Relaxed surfaces of LaMgPdSi2 (P4/nmm)

Miller indices refer to the conventional cell with roughly a = 4.3 Å, c = 10.6 Å. A slab's termination, or an adsorbate's site, needn't be the most stable one. Unless it was free, the lattice is the bulk crystal's, which may come from another functional.

A (112) slab with La2Mg4Si4 beyond the crystal's formula (16 La, 18 Mg, 14 Pd and 32 Si atoms), relaxed in r2SCAN:
80
Lattice="6.1489 0 0 0 24.5495 0 0 0 25.1319" pbc="T T F"
Mg 0 15.238 7.671
Si 0 9.793 8.224
Si 0 22.136 8.163
Pd 0 2.892 8.404
Mg 1.526 19.949 8.42
Mg 4.623 19.949 8.42
Mg 1.519 7.614 8.52
Mg 4.63 7.614 8.52
Si 1.87 13.627 8.559
Si 4.279 13.627 8.559
La 3.074 16.546 8.636
Si 1.877 1.419 8.747
Si 4.272 1.419 8.747
La 3.074 4.305 8.695
La 3.074 10.752 8.7
La 3.074 23.026 8.653
Si 0 17.663 8.883
Si 0 5.309 8.973
Pd 0 12.07 9.107
Pd 0 24.401 9.097
Pd 3.074 13.958 10.695
Si 3.074 20.642 10.67
Si 3.074 8.356 10.773
Pd 3.074 1.763 10.893
Si 1.41 0.007 11.147
Si 4.739 0.007 11.147
La 0 15.108 11.142
Mg 1.532 18.387 11.114
Mg 4.616 18.387 11.114
Mg 1.514 6.128 11.232
Mg 4.635 6.128 11.232
Si 1.388 12.243 11.151
Si 4.761 12.243 11.151
La 0 2.886 11.259
La 0 21.685 11.277
La 0 9.389 11.384
Si 3.074 16.201 11.692
Si 3.074 3.983 11.842
Pd 3.074 10.571 11.935
Pd 3.074 22.872 11.921
Pd 0 0.091 13.211
Pd 0 12.392 13.197
Si 0 18.98 13.29
Si 0 6.762 13.44
La 3.074 13.574 13.748
La 3.074 1.278 13.855
Mg 1.56 16.835 13.9
Mg 4.589 16.835 13.9
La 3.074 20.077 13.873
Mg 1.542 4.576 14.018
Mg 4.607 4.576 14.018
La 3.074 7.855 13.99
Si 1.687 10.72 13.981
Si 4.462 10.72 13.981
Si 1.664 22.956 13.985
Si 4.485 22.956 13.985
Pd 0 21.2 14.238
Pd 0 9.005 14.437
Si 0 14.608 14.359
Si 0 2.321 14.462
Pd 3.074 10.893 16.025
Pd 3.074 23.112 16.035
Si 3.074 5.3 16.249
Si 3.074 17.655 16.159
La 0 12.211 16.432
La 0 18.658 16.437
Si 1.197 21.544 16.385
Si 4.952 21.544 16.385
La 0 6.417 16.496
La 0 24.487 16.479
Si 1.205 9.336 16.573
Si 4.944 9.336 16.573
Mg 1.555 15.349 16.612
Mg 4.594 15.349 16.612
Mg 1.549 3.014 16.712
Mg 4.6 3.014 16.712
Pd 3.074 20.071 16.728
Si 3.074 13.17 16.907
Si 3.074 0.827 16.969
Mg 3.074 7.725 17.461

A (112) slab with La2Mg4Si4 beyond the crystal's formula (8 La, 10 Mg, 6 Pd and 16 Si atoms), relaxed in r2SCAN:
40
Lattice="6.1489 0 0 0 12.2747 0 0 0 25.1319" pbc="T T F"
Mg 0 2.991 7.713
Si 0 9.841 8.203
Mg 1.529 7.669 8.486
Mg 4.62 7.669 8.486
Si 1.872 1.385 8.599
Si 4.277 1.385 8.599
La 3.074 4.299 8.694
La 3.074 10.772 8.695
Si 0 5.401 8.953
Pd 0 12.096 9.11
Pd 3.074 1.713 10.737
Si 3.074 8.367 10.749
La 0 2.836 11.168
Mg 1.531 6.128 11.2
Mg 4.618 6.128 11.2
Si 1.384 12.26 11.154
Si 4.765 12.26 11.154
La 0 9.398 11.364
Si 3.074 3.948 11.753
Pd 3.074 10.588 11.923
Pd 0 0.101 13.209
Si 0 6.74 13.379
La 3.074 1.291 13.768
Mg 1.543 4.56 13.932
Mg 4.606 4.56 13.932
La 3.074 7.852 13.964
Si 1.69 10.703 13.977
Si 4.458 10.703 13.977
Si 0 2.321 14.382
Pd 0 8.976 14.395
Pd 3.074 10.867 16.022
Si 3.074 5.288 16.179
La 0 6.389 16.438
La 0 12.191 16.437
Si 1.202 9.304 16.533
Si 4.947 9.304 16.533
Mg 1.546 3.019 16.646
Mg 4.603 3.019 16.646
Si 3.074 0.847 16.929
Mg 3.074 7.698 17.419

A (112) slab (8 La, 8 Mg, 8 Pd and 16 Si atoms), relaxed in r2SCAN:
40
Lattice="6.1489 0 0 0 12.2747 0 0 0 25.1319" pbc="T T F"
Si 0 9.822 8.184
Pd 0 2.874 8.368
Mg 1.518 7.623 8.46
Mg 4.631 7.623 8.46
La 3.074 4.286 8.638
Si 1.872 1.395 8.708
Si 4.277 1.395 8.708
La 3.074 10.743 8.665
Si 0 5.298 8.91
Pd 0 12.103 9.089
Si 3.074 8.36 10.698
Pd 3.074 1.724 10.848
Mg 1.516 6.115 11.149
Mg 4.633 6.115 11.149
Si 1.405 12.262 11.147
Si 4.744 12.262 11.147
La 0 2.882 11.223
La 0 9.4 11.3
Si 3.074 3.957 11.777
Pd 3.074 10.581 11.922
Pd 0 0.108 13.21
Si 0 6.732 13.355
La 3.074 1.289 13.832
La 3.074 7.807 13.909
Mg 1.559 4.574 13.982
Mg 4.59 4.574 13.982
Si 1.669 10.701 13.985
Si 4.48 10.701 13.985
Pd 0 8.964 14.284
Si 0 2.329 14.434
Pd 3.074 10.86 16.043
Si 3.074 5.39 16.222
Si 1.203 9.293 16.424
Si 4.946 9.293 16.424
La 0 6.403 16.494
La 0 12.22 16.467
Mg 1.557 3.065 16.672
Mg 4.592 3.065 16.672
Pd 3.074 7.814 16.764
Si 3.074 0.867 16.948

A (112) slab with La2Pd4Si4 beyond the crystal's formula (16 La, 14 Mg, 18 Pd and 32 Si atoms), relaxed in r2SCAN:
80
Lattice="12.2747 0 0 0 12.2978 0 0 0 25.1319" pbc="T T F"
Si 9.824 0.004 8.177
Si 9.746 5.991 8.301
Pd 2.962 6.134 8.371
Pd 2.901 12.285 8.361
Mg 7.643 1.595 8.516
Mg 7.617 7.56 8.482
Mg 7.632 10.781 8.458
Si 1.428 1.873 8.645
La 4.322 3.086 8.642
Si 1.409 4.283 8.633
La 4.28 9.192 8.642
La 10.771 3.029 8.696
Si 1.39 7.974 8.701
La 10.747 9.223 8.696
Si 1.414 10.405 8.687
Si 5.325 0.013 8.895
Si 5.4 6.085 8.921
Pd 7.661 4.763 8.967
Pd 12.05 6.11 9.091
Pd 12.127 12.288 9.059
Si 8.353 3.119 10.685
Si 8.36 9.207 10.689
Pd 1.697 3.074 10.787
Pd 1.708 9.212 10.834
Si 12.259 1.376 11.135
Si 12.257 7.533 11.133
Si 12.266 10.904 11.131
La 2.879 -0.001 11.213
Mg 6.111 1.517 11.162
Mg 6.12 4.633 11.174
Si 12.249 4.747 11.162
La 2.878 6.138 11.213
Mg 6.113 7.659 11.167
Mg 6.114 10.779 11.153
La 9.396 12.281 11.302
La 9.387 6.166 11.373
Si 3.936 3.074 11.753
Si 3.942 9.225 11.782
Pd 10.571 3.06 11.906
Pd 10.589 9.23 11.92
Pd 0.117 6.163 13.226
Pd 0.099 12.292 13.212
Si 6.746 12.296 13.349
Si 6.752 6.149 13.379
La 1.302 3.058 13.758
La 1.293 9.24 13.83
La 7.811 3.085 13.919
La 7.81 9.224 13.919
Mg 4.575 1.564 13.964
Si 10.707 1.69 13.998
Si 10.715 4.477 13.969
Mg 4.568 4.591 13.958
Mg 4.577 7.706 13.97
Si 10.704 7.847 13.997
Si 10.697 10.617 14.001
Mg 4.574 10.742 13.979
Pd 8.98 0.011 14.298
Pd 8.992 6.149 14.345
Si 2.328 0.016 14.443
Si 2.336 6.104 14.447
Pd 10.913 3.114 16.041
Pd 10.836 9.233 16.073
Si 5.289 3.139 16.211
Pd 3.027 4.46 16.165
Si 5.363 9.21 16.237
La 12.216 0.001 16.436
Si 9.299 1.249 16.431
La 12.192 6.194 16.436
Si 9.275 11.117 16.445
La 6.409 0.032 16.49
Si 9.279 4.941 16.499
La 6.366 6.137 16.49
Si 9.261 7.35 16.487
Mg 3.072 1.663 16.65
Mg 3.045 7.629 16.616
Mg 3.056 10.741 16.674
Pd 7.726 3.09 16.761
Si 0.943 3.233 16.83
Pd 7.788 9.236 16.771
Si 0.865 9.219 16.955

A (112) slab with La2Pd4Si4 beyond the crystal's formula (16 La, 14 Mg, 18 Pd and 32 Si atoms), relaxed in r2SCAN:
80
Lattice="6.1489 0 0 0 24.5495 0 0 0 25.1319" pbc="T T F"
Si 0.007 22.132 8.167
Si 0.141 9.73 8.313
Pd 0.029 15.14 8.316
Pd 6.145 2.972 8.424
Mg 1.523 19.923 8.428
Mg 4.649 19.922 8.428
Mg 4.69 7.615 8.602
Si 1.9 13.642 8.599
Si 4.312 13.639 8.618
La 3.1 16.535 8.575
Si 1.866 1.454 8.737
Si 4.279 1.45 8.743
La 3.063 4.357 8.711
La 3.118 10.73 8.726
La 3.079 23.064 8.664
Si 0.022 17.573 8.842
Si 0.025 5.402 8.981
Pd 1.359 7.653 9.008
Pd 0.043 12.047 9.045
Pd 0.003 24.416 9.097
Si 3.038 8.332 10.701
Si 3.085 20.641 10.66
Pd 3.092 13.932 10.755
Pd 3.067 1.754 10.884
Si 1.389 12.234 11.138
Si 4.795 12.236 11.121
Mg 1.535 18.377 11.084
Mg 4.649 18.378 11.082
Si 1.404 0.005 11.154
Si 4.742 0.006 11.151
Mg 1.493 6.131 11.237
La 0.022 15.139 11.173
La 6.136 2.894 11.266
Mg 4.618 6.115 11.25
La 0.005 21.685 11.277
La 6.142 9.38 11.396
Si 3.091 16.185 11.691
Si 3.053 3.976 11.849
Pd 3.078 10.565 11.904
Pd 3.077 22.861 11.914
Pd 6.146 0.102 13.218
Pd 6.145 12.398 13.227
Si 0.021 18.987 13.283
Si 6.132 6.778 13.441
La 3.081 13.584 13.736
La 3.069 1.278 13.855
Mg 1.582 16.833 13.895
Mg 4.605 16.848 13.882
La 3.087 20.069 13.866
Mg 1.54 4.587 14.048
Mg 4.574 4.585 14.05
La 3.052 7.824 13.959
Si 1.686 10.729 13.994
Si 4.428 10.727 14.011
Si 1.671 22.958 13.978
Si 4.482 22.957 13.981
Pd 0.008 21.209 14.248
Pd 6.132 9.031 14.377
Si 0.037 14.631 14.431
Si 6.139 2.322 14.472
Pd 3.072 23.097 16.035
Pd 3.031 10.916 16.087
Pd 1.715 15.31 16.124
Si 3.05 17.561 16.15
Si 3.053 5.391 16.29
La 6.105 12.233 16.406
La 0.011 18.606 16.421
Si 1.208 21.509 16.395
Si 4.945 21.513 16.389
Si 1.174 9.322 16.533
Si 4.911 9.324 16.514
Mg 4.533 15.348 16.53
La 6.144 24.449 16.467
La 6.124 6.428 16.557
Mg 1.551 3.04 16.704
Mg 4.575 3.042 16.704
Pd 3.078 19.991 16.708
Pd 3.046 7.823 16.816
Si 2.933 13.233 16.819
Si 3.067 0.831 16.965

A (112) slab with La2Pd2Si6 beyond the crystal's formula (16 La, 14 Mg, 16 Pd and 34 Si atoms), relaxed in r2SCAN:
80
Lattice="12.2747 0 0 0 12.2978 0 0 0 25.1319" pbc="T T F"
Si 9.729 5.969 8.221
Si 9.83 12.275 8.189
Pd 2.826 6.17 8.308
Pd 2.919 12.287 8.348
Mg 7.668 1.578 8.485
Mg 7.547 7.484 8.479
Mg 7.623 10.775 8.47
Si 1.44 1.861 8.637
La 4.359 3.11 8.633
Si 1.416 4.239 8.614
La 4.28 9.217 8.648
La 10.791 3 8.692
Si 1.341 7.992 8.717
La 10.731 9.211 8.697
Si 1.406 10.415 8.684
Si 7.902 4.485 8.808
Si 5.341 0.024 8.893
Si 5.181 6.192 8.934
Pd 12.035 6.07 9.079
Pd 12.126 12.278 9.076
Si 8.332 9.176 10.674
Pd 1.723 3.073 10.792
Si 8.405 3.09 10.769
Pd 1.689 9.215 10.84
Si 12.273 1.387 11.148
Mg 6.127 4.664 11.131
Si 12.231 7.527 11.107
Mg 6.115 1.511 11.164
Si 12.245 4.725 11.159
La 2.874 6.129 11.189
Mg 6.082 7.674 11.19
Mg 6.108 10.776 11.16
Si 12.253 10.907 11.165
La 2.872 12.296 11.194
La 9.378 6.132 11.337
La 9.412 12.27 11.298
Si 3.961 3.083 11.753
Si 3.927 9.227 11.782
Pd 10.586 3.057 11.943
Pd 10.565 9.211 11.904
Pd 0.124 0.013 13.228
Pd 0.103 6.166 13.189
Si 6.761 12.294 13.35
Si 6.727 6.141 13.379
La 1.31 3.091 13.795
La 1.277 9.251 13.834
Mg 4.606 1.549 13.942
La 7.814 3.094 13.943
La 7.816 9.225 13.938
Si 10.732 1.697 14.025
Si 10.719 4.498 13.973
Mg 4.561 4.56 14.001
Mg 4.574 7.712 13.968
Si 10.69 7.836 13.984
Si 10.711 10.614 13.967
Mg 4.58 10.745 13.972
Pd 8.999 0.008 14.292
Pd 8.966 6.15 14.339
Si 2.284 6.133 14.363
Si 2.356 0.047 14.458
Pd 10.928 3.153 16.052
Pd 10.837 9.244 16.056
Si 5.508 3.031 16.198
Si 5.347 9.2 16.239
Si 2.786 4.738 16.324
La 12.232 0.012 16.435
Si 9.347 1.232 16.415
La 12.172 6.223 16.44
Si 9.283 11.106 16.448
La 6.409 0.006 16.484
Si 9.273 4.985 16.518
La 6.33 6.113 16.499
Si 9.248 7.363 16.495
Mg 3.02 7.645 16.647
Mg 3.141 1.74 16.653
Mg 3.066 10.746 16.662
Pd 7.862 3.053 16.824
Pd 7.77 9.234 16.784
Si 0.96 3.254 16.911
Si 0.858 9.246 16.943

A (112) slab with La2Mg2Si6 beyond the crystal's formula (8 La, 8 Mg, 6 Pd and 18 Si atoms), relaxed in r2SCAN:
40
Lattice="6.1489 0 0 0 12.2747 0 0 0 25.1319" pbc="T T F"
Si 0 3.242 8.038
Si 0 9.779 8.206
Mg 1.551 7.653 8.446
Mg 4.598 7.653 8.446
La 3.074 4.181 8.539
Si 1.498 1.479 8.669
Si 4.651 1.479 8.669
La 3.074 10.928 8.683
Si 0 5.417 8.997
Pd 0 11.964 9.22
Pd 3.074 1.705 10.564
Si 3.074 8.369 10.68
La 0 2.854 11.201
Mg 1.54 6.123 11.211
Mg 4.609 6.123 11.211
Si 1.453 12.238 11.213
Si 4.695 12.238 11.213
La 0 9.386 11.365
Si 3.074 3.935 11.716
Pd 3.074 10.505 11.956
Pd 0 0.184 13.176
Si 0 6.753 13.416
La 3.074 1.302 13.767
Mg 1.535 4.566 13.921
Mg 4.614 4.566 13.921
La 3.074 7.835 13.931
Si 1.621 10.726 13.919
Si 4.528 10.726 13.919
Si 0 2.319 14.451
Pd 0 8.983 14.568
Pd 3.074 10.999 15.912
Si 3.074 5.272 16.135
La 0 12.035 16.449
Si 1.577 9.21 16.463
Si 4.572 9.21 16.463
La 0 6.507 16.593
Mg 1.524 3.035 16.686
Mg 4.625 3.035 16.686
Si 3.074 0.909 16.926
Si 3.074 7.447 17.094

A (112) slab with La2Pd2Si6 beyond the crystal's formula (8 La, 6 Mg, 8 Pd and 18 Si atoms), relaxed in r2SCAN:
40
Lattice="6.1489 0 0 0 12.2747 0 0 0 25.1319" pbc="T T F"
Si 0.127 9.693 8.244
Pd 6.143 3.011 8.287
Mg 4.618 7.625 8.519
Si 1.9 1.446 8.589
Si 4.345 1.402 8.619
La 3.076 4.35 8.63
La 3.141 10.766 8.716
Si 1.578 7.799 8.816
Si 0.009 5.4 8.931
Pd 0.094 12.02 9.079
Pd 3.102 1.683 10.762
Si 3.055 8.376 10.755
La 0.032 2.864 11.113
Si 4.786 12.238 11.109
Mg 1.504 6.122 11.201
Mg 4.629 6.108 11.215
Si 1.412 12.248 11.152
La 0.01 9.378 11.353
Si 3.086 3.931 11.726
Pd 3.078 10.569 11.937
Pd 6.146 0.119 13.195
Si 6.137 6.758 13.406
La 3.064 1.31 13.779
Mg 1.57 4.566 13.931
Mg 4.594 4.58 13.917
La 3.042 7.824 14.019
Si 1.662 10.716 13.98
Si 4.437 10.725 14.023
Si 0.02 2.313 14.377
Pd 6.122 9.006 14.37
Pd 2.98 10.944 16.053
Si 3.066 5.288 16.201
Si 1.496 2.89 16.316
La 6.083 12.197 16.416
La 6.148 6.339 16.501
Si 1.174 9.242 16.542
Si 4.879 9.287 16.513
Mg 4.605 3.063 16.612
Pd 3.08 7.677 16.845
Si 2.948 0.995 16.888

A (112) slab with La2Pd4Si4 beyond the crystal's formula (8 La, 6 Mg, 10 Pd and 16 Si atoms), relaxed in r2SCAN:
40
Lattice="6.1489 0 0 0 12.2747 0 0 0 25.1319" pbc="T T F"
Si 0.148 9.773 8.299
Pd 0.022 2.974 8.358
Si 1.888 1.434 8.628
Si 4.316 1.423 8.641
Mg 4.706 7.64 8.563
La 3.089 4.34 8.651
La 3.126 10.778 8.717
Si 0.047 5.411 8.915
Pd 1.365 7.683 8.963
Pd 0.048 12.086 9.063
Si 3.045 8.341 10.662
Pd 3.09 1.691 10.779
Si 1.396 12.255 11.146
Si 4.788 12.255 11.131
La 0.012 2.876 11.207
Mg 1.513 6.123 11.17
Mg 4.633 6.106 11.183
La 6.146 9.388 11.375
Si 3.071 3.93 11.758
Pd 3.077 10.568 11.896
Pd 6.146 0.121 13.236
Si 0.004 6.759 13.374
La 3.078 1.3 13.757
Mg 4.59 4.582 13.949
La 3.063 7.812 13.925
Mg 1.562 4.566 13.962
Si 1.678 10.708 13.986
Si 4.435 10.708 14.001
Pd 6.133 8.998 14.353
Si 0.029 2.347 14.469
Pd 3.026 10.878 16.068
Pd 1.709 3.006 16.169
Si 3.028 5.277 16.217
La 6.098 12.185 16.415
La 6.134 6.349 16.481
Si 1.186 9.255 16.504
Si 4.907 9.266 16.491
Mg 4.518 3.048 16.569
Si 2.926 0.915 16.833
Pd 3.052 7.715 16.773

A (112) slab with LaMg3Pd beyond the crystal's formula (8 La, 10 Mg, 8 Pd and 14 Si atoms), relaxed in r2SCAN:
40
Lattice="6.1489 0 0 0 12.2747 0 0 0 25.1319" pbc="T T F"
Pd 0.2 3.264 8.21
Si 6.033 9.777 8.163
Mg 4.6 1.352 8.326
Mg 4.535 7.649 8.487
Mg 1.461 7.662 8.486
Si 1.618 1.371 8.636
La 3.037 4.408 8.633
La 3.005 10.692 8.748
Si 6.077 5.497 9.019
Pd 0.056 11.847 9.245
Pd 3.117 1.776 10.553
Si 3.053 8.377 10.765
Si 1.517 0.01 11.134
La 0.031 2.856 11.134
Si 4.669 12.262 11.111
Mg 1.507 6.155 11.215
Mg 4.602 6.157 11.224
La 6.145 9.376 11.432
Si 3.087 3.936 11.695
Pd 3.079 10.56 12.031
Pd 6.145 0.129 13.101
Si 6.137 6.753 13.437
La 3.078 1.312 13.7
Mg 1.568 4.534 13.917
Mg 4.622 4.532 13.908
La 3.044 7.833 13.998
Si 1.557 10.679 13.998
Si 4.554 10.701 14.021
Si 0.022 2.311 14.367
Pd 6.106 8.912 14.579
Pd 3.018 11.116 15.887
Si 3.146 5.191 16.113
La 0.069 12.272 16.384
La 0.038 6.28 16.498
Si 1.456 9.317 16.496
Mg 1.614 3.026 16.646
Mg 4.688 3.039 16.645
Mg 4.623 9.336 16.806
Pd 2.874 7.424 16.922
Si 3.19 0.912 16.969

A (112) slab with Mg4Pd2Si4 beyond the crystal's formula (6 La, 10 Mg, 8 Pd and 16 Si atoms), relaxed in r2SCAN:
40
Lattice="6.1489 0 0 0 12.2747 0 0 0 25.1319" pbc="T T F"
Si 0 9.821 8.152
Pd 0 2.872 8.375
Mg 1.482 7.601 8.463
Mg 4.667 7.601 8.463
Si 1.861 1.378 8.706
Si 4.288 1.378 8.706
La 3.074 10.769 8.656
Si 0 5.283 8.95
Mg 3.074 3.958 9.081
Pd 0 12.126 9.05
Si 3.074 8.334 10.655
Pd 3.074 1.735 10.847
Mg 1.534 6.069 11.126
Mg 4.615 6.069 11.126
La 0 2.888 11.242
Si 1.392 12.261 11.159
Si 4.757 12.261 11.159
La 0 9.42 11.279
Si 3.074 3.939 11.862
Pd 3.074 10.549 11.883
Pd 0 0.14 13.249
Si 0 6.75 13.27
La 3.074 1.269 13.853
La 3.074 7.8 13.89
Mg 1.541 4.62 14.006
Mg 4.608 4.62 14.006
Si 1.682 10.702 13.973
Si 4.467 10.702 13.973
Pd 0 8.953 14.285
Si 0 2.354 14.476
Mg 0 6.73 16.051
Pd 3.074 10.838 16.082
Si 3.074 5.405 16.182
Si 1.213 9.31 16.426
Si 4.936 9.31 16.426
La 0 12.195 16.475
Mg 1.592 3.088 16.669
Mg 4.557 3.088 16.669
Pd 3.074 7.816 16.757
Si 3.074 0.868 16.98

A (112) slab with La2 beyond the crystal's formula (10 La, 8 Mg, 8 Pd and 16 Si atoms), relaxed in r2SCAN:
42
Lattice="6.1489 0 0 0 12.2747 0 0 0 28.7017" pbc="T T F"
La 0 0.253 8.297
Si 0 9.975 9.807
Pd 0 3.086 9.949
Si 1.846 1.523 10.152
Si 4.303 1.523 10.152
Mg 1.497 7.736 10.257
Mg 4.652 7.736 10.257
La 3.074 4.375 10.402
La 3.074 10.923 10.547
Si 0 5.464 10.687
Pd 0 12.085 11.245
Pd 3.074 1.676 12.333
Si 3.074 8.33 12.465
La 0 2.817 12.87
Mg 1.515 6.124 12.984
Mg 4.634 6.124 12.984
La 0 9.374 13.112
Si 1.504 12.251 13.126
Si 4.645 12.251 13.126
Si 3.074 3.892 13.481
Pd 3.074 10.46 13.672
Pd 0 0.229 15.029
Si 0 6.796 15.221
La 3.074 1.315 15.59
Si 1.57 10.713 15.576
Si 4.579 10.713 15.576
Mg 1.559 4.564 15.718
Mg 4.59 4.564 15.718
La 3.074 7.872 15.832
Si 0 2.359 16.237
Pd 0 9.013 16.369
Pd 3.074 10.878 17.457
Si 3.074 5.225 18.014
La 0 12.04 18.155
La 0 6.313 18.3
Mg 1.578 2.953 18.445
Mg 4.571 2.953 18.445
Si 1.228 9.165 18.549
Si 4.921 9.165 18.549
Pd 3.074 7.602 18.753
Si 3.074 0.713 18.895
La 3.074 10.436 20.405

A (112) slab with La2Mg6 beyond the crystal's formula (10 La, 14 Mg, 8 Pd and 16 Si atoms), relaxed in r2SCAN:
48
Lattice="6.1489 0 0 0 12.2747 0 0 0 27.2529" pbc="T T F"
Si 0 0.545 7.873
Mg 1.516 4.49 8.094
Mg 4.633 4.49 8.094
Mg 1.513 10.691 8.23
Mg 4.636 10.691 8.23
La 3.074 7.63 8.443
La 3.074 1.402 8.46
Si 0 8.466 8.8
Pd 0 2.6 8.989
Pd 3.074 4.93 10.2
Si 3.074 11.42 10.486
Si 1.564 3.073 10.816
Si 4.585 3.073 10.816
La 0 5.95 10.902
Mg 1.507 9.252 11
Mg 4.642 9.252 11
La 0 0.191 11.156
Si 3.074 7.036 11.427
Pd 3.074 1.305 11.718
Pd 0 3.253 12.765
Si 0 9.905 13.199
La 3.074 4.34 13.414
Si 1.542 1.517 13.626
Si 4.607 1.517 13.626
Mg 1.529 7.654 13.626
Mg 4.62 7.654 13.626
La 3.074 10.969 13.839
Si 0 5.404 14.053
Pd 0 12.056 14.488
Pd 3.074 1.729 15.535
Si 3.074 8.273 15.825
La 0 2.843 16.097
Mg 1.507 6.057 16.252
Mg 4.642 6.057 16.252
La 0 9.359 16.351
Si 1.564 12.236 16.437
Si 4.585 12.236 16.437
Si 3.074 3.889 16.767
Pd 3.074 10.379 17.053
Pd 0 0.434 18.264
Si 0 6.843 18.453
La 3.074 1.633 18.793
La 3.074 7.679 18.81
Mg 1.513 4.617 19.022
Mg 4.636 4.617 19.022
Mg 1.516 10.819 19.159
Mg 4.633 10.819 19.159
Si 0 2.489 19.38
